Relaxed surfaces of Ni2Ga3 (P-3m1)

Miller indices refer to the conventional cell with roughly a = 4.0 Å, c = 4.9 Å. A slab's termination, or an adsorbate's site, needn't be the most stable one. Unless it was free, the lattice is the bulk crystal's, which may come from another functional.

A (0001) slab (6 Ga and 4 Ni atoms), relaxed in RPBE:
10
Lattice="4.121 0 0 -2.0605 3.5689 0 0 0 22.5052" pbc="T T F"
Ga 0 2.379 7.044
Ni 2.06 1.19 8.019
Ga 0 0 8.683
Ni 0 2.379 9.554
Ga 2.06 1.19 10.502
Ga 0 2.379 12.003
Ni 2.06 1.19 12.951
Ga 0 0 13.823
Ni 0 2.379 14.486
Ga 2.06 1.19 15.461

A (0001) slab with H added as an adsorbate (18 Ga, 1 H and 12 Ni atoms), relaxed in RPBE with the first 15 atoms held:
31
Lattice="0 7.1378 0 -6.1815 3.5689 0 0 0 22.5052" pbc="T T F"
Ga -4.121 2.379 5.794
Ga 0 2.379 5.794
Ga -2.06 5.948 5.794
Ni -2.06 1.19 6.769
Ni -4.121 4.759 6.769
Ni 0 4.759 6.769
Ga 0 0 7.433
Ga -2.06 3.569 7.433
Ga -4.121 7.138 7.433
Ni -4.121 2.379 8.304
Ni 0 2.379 8.304
Ni -2.06 5.948 8.304
Ga -2.06 1.19 9.252
Ga -4.121 4.759 9.252
Ga 0 4.759 9.252
Ga -4.121 2.391 10.756
Ga -6.172 5.942 10.756
Ga -2.07 5.942 10.756
Ni -2.06 1.19 11.681
Ni 0 4.759 11.681
Ni -4.121 4.759 11.848
Ga -6.169 3.576 12.628
Ga -2.073 3.576 12.628
Ga -4.121 7.123 12.628
Ni -0.031 2.397 13.189
Ni -2.029 5.966 13.189
Ni -4.121 9.481 13.189
Ga -2.06 1.19 14.2
Ga 0 4.759 14.2
Ga -4.121 4.759 14.33
H -4.121 4.759 15.894

A (0001) slab with H added as an adsorbate (18 Ga, 1 H and 12 Ni atoms), relaxed in RPBE with the first 15 atoms held:
31
Lattice="0 7.1378 0 -6.1815 3.5689 0 0 0 22.5052" pbc="T T F"
Ga -4.121 2.379 5.794
Ga 0 2.379 5.794
Ga -2.06 5.948 5.794
Ni -2.06 1.19 6.769
Ni -4.121 4.759 6.769
Ni 0 4.759 6.769
Ga 0 0 7.433
Ga -2.06 3.569 7.433
Ga -4.121 7.138 7.433
Ni -4.121 2.379 8.304
Ni 0 2.379 8.304
Ni -2.06 5.948 8.304
Ga -2.06 1.19 9.252
Ga -4.121 4.759 9.252
Ga 0 4.759 9.252
Ga -4.121 2.38 10.741
Ga -0.001 2.379 10.741
Ga -2.052 5.943 10.75
Ni -4.113 4.775 11.703
Ni -6.178 8.326 11.701
Ni -2.071 8.312 11.703
Ga -2.067 3.581 12.485
Ga -4.116 7.135 12.52
Ga -0.014 7.137 12.485
Ni -0.016 2.394 13.225
Ni -4.141 9.524 13.225
Ni -2.08 5.959 13.296
Ga -2.072 1.298 14.194
Ga -4.221 4.714 14.194
Ga -6.097 8.279 14.217
H -1.494 5.621 14.736

A (0001) slab with CO added as an adsorbate (1 C, 18 Ga, 12 Ni and 1 O atoms), relaxed in RPBE with the first 15 atoms held:
32
Lattice="0 7.1378 0 -6.1815 3.5689 0 0 0 22.5052" pbc="T T F"
Ga -4.121 2.379 5.794
Ga 0 2.379 5.794
Ga -2.06 5.948 5.794
Ni -2.06 1.19 6.769
Ni -4.121 4.759 6.769
Ni 0 4.759 6.769
Ga 0 0 7.433
Ga -2.06 3.569 7.433
Ga -4.121 7.138 7.433
Ni -4.121 2.379 8.304
Ni 0 2.379 8.304
Ni -2.06 5.948 8.304
Ga -2.06 1.19 9.252
Ga -4.121 4.759 9.252
Ga 0 4.759 9.252
Ga -4.118 2.383 10.723
Ga -6.178 5.953 10.746
Ga -2.058 5.952 10.723
Ni -2.04 1.205 11.725
Ni -4.134 4.774 11.725
Ni -6.178 8.313 11.725
Ga -6.178 3.613 12.441
Ga -2.023 3.555 12.444
Ga -4.15 7.125 12.444
Ni -4.117 2.386 13.171
Ni -2.056 5.954 13.171
Ni -6.177 5.953 13.375
Ga -3.836 4.603 14.257
Ga -2.337 8.172 14.258
Ga -6.177 8.66 14.258
C -6.176 5.953 15.157
O -6.176 5.955 16.328
